Relaxed structures: Cmcm Pd3S(001) on Fd-3m HfW2(110)

2 cells of Pd3S(001) on 1 of HfW2(110), with [010] along [1-10]; the film is strained by +2.6% and −0.3% in the plane and −2.8% along its normal. The learned potential PET-MAD placed the film on the substrate, for up to three pairs of terminations. DFT then relaxed up to 6 Å on each side of the interface, with the rest of the substrate held and the rest of the film rigid, and the same atoms of each slab alone.

The interface (10 Hf, 24 Pd, 8 S and 20 W atoms), relaxed in r2SCAN+rVV10:
62
Lattice="5.3444 0 0 0 7.5581 0 0 0 38.4" pbc="T T F"
Hf 0.001 1.947 7.541
W 1.34 4.725 7.461
W 4.012 4.725 7.463
Hf 2.67 7.497 7.54
W 2.676 2.828 8.619
W 0.001 6.617 8.618
W 1.336 0.944 10.012
W 4.008 0.945 10.012
Hf 0.002 3.809 10.017
Hf 2.672 5.635 10.017
W 2.673 2.828 11.379
W 0 6.619 11.379
Hf 2.672 0 12.698
Hf 0 1.89 12.698
W 1.336 4.724 12.698
W 4.008 4.724 12.698
W 2.672 2.834 14.034
W 0 6.613 14.034
W 1.33 0.944 15.384
W 4.003 0.946 15.384
Hf 0 3.77 15.369
Hf 2.672 5.677 15.369
W 2.668 2.816 16.734
W 5.341 6.631 16.734
W 1.345 4.731 17.983
W 4.017 4.716 17.983
Hf 2.662 0.032 18.065
Hf 5.334 1.857 18.065
W 2.678 2.94 19.447
W 0.006 6.506 19.447
Pd 0.041 3.721 20.164
Pd 2.714 5.727 20.163
Pd 3.759 0.685 20.631
Pd 1.087 1.203 20.63
S 3.58 2.832 21.655
S 0.909 6.613 21.655
Pd 1.835 4.202 22.229
Pd 4.506 5.248 22.229
Pd 5.228 2.571 23.203
Pd 2.556 6.881 23.203
S 1.565 2.834 24.727
Pd 3.416 4.324 24.732
Pd 0.744 5.128 24.731
S 4.238 6.619 24.727
Pd 0.672 0.512 24.904
Pd 3.344 1.383 24.904
Pd 5.238 2.836 26.304
Pd 2.566 6.616 26.304
Pd 4.427 0.535 27.844
Pd 1.754 1.354 27.845
S 3.524 2.83 27.814
Pd 1.755 4.314 27.844
Pd 4.426 5.133 27.845
S 0.852 6.609 27.814
Pd 5.186 2.834 29.377
Pd 2.514 6.613 29.377
Pd 0.529 0.514 30.699
Pd 3.2 1.373 30.69
Pd 3.201 4.293 30.699
Pd 0.527 5.152 30.69
S 1.444 2.832 31.028
S 4.116 6.611 31.028

The strained slab of Cmcm Pd3S(001) alone (24 Pd and 8 S atoms), relaxed in r2SCAN+rVV10:
32
Lattice="5.3444 0 0 0 7.5581 0 0 0 24" pbc="T T F"
Pd 0.213 3.863 6.744
Pd 2.897 5.585 6.744
S 3.707 2.662 7.372
S 1.036 6.776 7.37
Pd 4.361 0.46 7.593
Pd 1.688 1.422 7.592
Pd 2.278 3.901 8.684
Pd 4.953 5.542 8.691
Pd 5.102 2.695 9.257
Pd 2.428 6.743 9.257
S 1.555 2.829 10.805
S 4.227 6.612 10.806
Pd 0.669 0.532 10.918
Pd 3.34 1.349 10.916
Pd 3.496 4.341 11.055
Pd 0.824 5.097 11.059
Pd 5.274 2.829 12.449
Pd 2.602 6.609 12.449
Pd 4.464 0.528 13.989
Pd 1.79 1.347 13.99
S 3.561 2.823 13.959
Pd 1.792 4.307 13.989
Pd 4.462 5.126 13.99
S 0.888 6.602 13.959
Pd 5.222 2.827 15.522
Pd 2.55 6.606 15.522
Pd 0.565 0.507 16.844
Pd 3.236 1.366 16.835
Pd 3.238 4.286 16.844
Pd 0.564 5.145 16.835
S 1.48 2.825 17.173
S 4.153 6.604 17.173

The interface (10 Hf, 24 Pd, 8 S and 20 W atoms), relaxed in r2SCAN+rVV10:
62
Lattice="5.3444 0 0 0 7.5581 0 0 0 38.4" pbc="T T F"
W 2.672 2.887 7.04
W 1.323 0.93 8.113
W 4.029 0.934 8.117
Hf 0.001 3.698 8.218
Hf 2.674 5.603 8.226
W 0.004 6.622 9.33
W 2.673 2.845 9.503
Hf 2.672 0.001 10.747
Hf 0.001 1.856 10.771
W 1.324 4.751 10.791
W 4.021 4.752 10.791
W 2.673 2.84 12.137
W 0 6.621 12.127
W 1.336 0.945 13.457
W 4.008 0.945 13.457
Hf 0 3.779 13.457
Hf 2.672 5.669 13.457
W 2.676 2.839 14.803
W 0.004 6.605 14.782
Hf 2.676 0.013 16.146
Hf 0.012 1.892 16.139
W 1.353 4.727 16.154
W 4.018 4.723 16.163
W 0.002 6.634 17.448
W 2.697 2.852 17.505
W 1.334 0.915 18.721
W 4.023 0.913 18.78
Hf 0.064 3.79 18.778
Hf 2.673 5.703 18.856
W 2.678 2.702 20.24
Pd 5.34 6.536 20.175
Pd 0.14 1.978 20.845
Pd 2.555 0.121 20.961
S 4.037 4.406 20.971
Pd 1.883 5.01 21.591
Pd 2.082 2.325 22.749
S 0.252 6.286 22.675
Pd 4.424 0.745 22.816
Pd 4.802 3.546 23.119
Pd 2.131 7.036 23.642
S 1.046 3.206 24.88
Pd 2.939 4.671 24.989
Pd 0.274 5.483 25.113
Pd 0.231 1.006 25.228
Pd 2.948 1.804 25.248
S 3.826 6.975 25.217
Pd 4.758 3.288 26.642
Pd 2.086 7.067 26.642
Pd 3.948 0.987 28.182
Pd 1.274 1.806 28.183
S 3.045 3.282 28.152
Pd 1.276 4.766 28.182
Pd 3.946 5.585 28.183
S 0.372 7.061 28.152
Pd 4.706 3.285 29.715
Pd 2.034 7.065 29.715
Pd 0.05 0.966 31.037
Pd 2.72 1.825 31.028
Pd 2.722 4.745 31.037
Pd 0.048 5.604 31.028
S 0.965 3.284 31.366
S 3.637 7.063 31.366

The interface (10 Hf, 24 Pd, 8 S and 20 W atoms), relaxed in r2SCAN+rVV10:
62
Lattice="5.3444 0 0 0 7.5581 0 0 0 38.4" pbc="T T F"
W 2.681 2.999 7.328
W 0.002 6.454 7.324
W 1.341 0.943 8.382
W 4.011 0.941 8.385
Hf 0.003 3.764 8.53
Hf 2.675 5.682 8.527
W 2.675 2.846 9.792
W 0.002 6.604 9.792
Hf 2.672 0.003 11.105
Hf 0 1.887 11.106
W 1.336 4.724 11.168
W 4.009 4.724 11.168
W 2.672 2.834 12.483
W 0 6.613 12.483
W 1.336 0.945 13.82
W 4.008 0.945 13.82
Hf 0 3.779 13.82
Hf 2.672 5.669 13.82
W 2.67 2.835 15.159
W 5.342 6.613 15.16
Hf 2.663 0.016 16.523
Hf 5.335 1.876 16.524
W 1.333 4.725 16.543
W 4.005 4.725 16.543
W 2.66 2.826 17.817
W 5.333 6.624 17.817
W 1.317 0.922 19.19
W 3.984 0.97 19.187
Hf 0.007 3.693 19.243
Hf 2.676 5.758 19.239
Pd 2.706 3.036 20.418
Pd 0.025 6.423 20.418
Pd 1.75 0.572 21.832
Pd 4.423 1.315 21.826
S 0.812 2.866 21.844
S 3.488 6.584 21.859
Pd 1.733 5.112 22.048
Pd 4.407 4.343 22.057
Pd 2.545 2.774 23.443
Pd 5.22 6.681 23.453
Pd 0.688 4.337 24.948
Pd 3.355 0.552 25.005
Pd 0.684 1.351 25.006
S 4.229 2.834 24.991
Pd 3.36 5.115 24.95
S 1.56 6.622 24.998
Pd 2.511 2.84 26.51
Pd 5.184 6.619 26.51
Pd 1.701 0.538 28.05
S 0.798 2.833 28.02
Pd 4.373 4.317 28.05
S 3.47 6.612 28.02
Pd 4.371 1.357 28.051
Pd 1.699 5.136 28.051
Pd 2.459 2.837 29.582
Pd 5.132 6.616 29.582
Pd 3.147 0.517 30.904
Pd 0.473 1.376 30.895
Pd 0.475 4.296 30.904
Pd 3.145 5.156 30.895
S 4.062 2.835 31.233
S 1.39 6.614 31.233
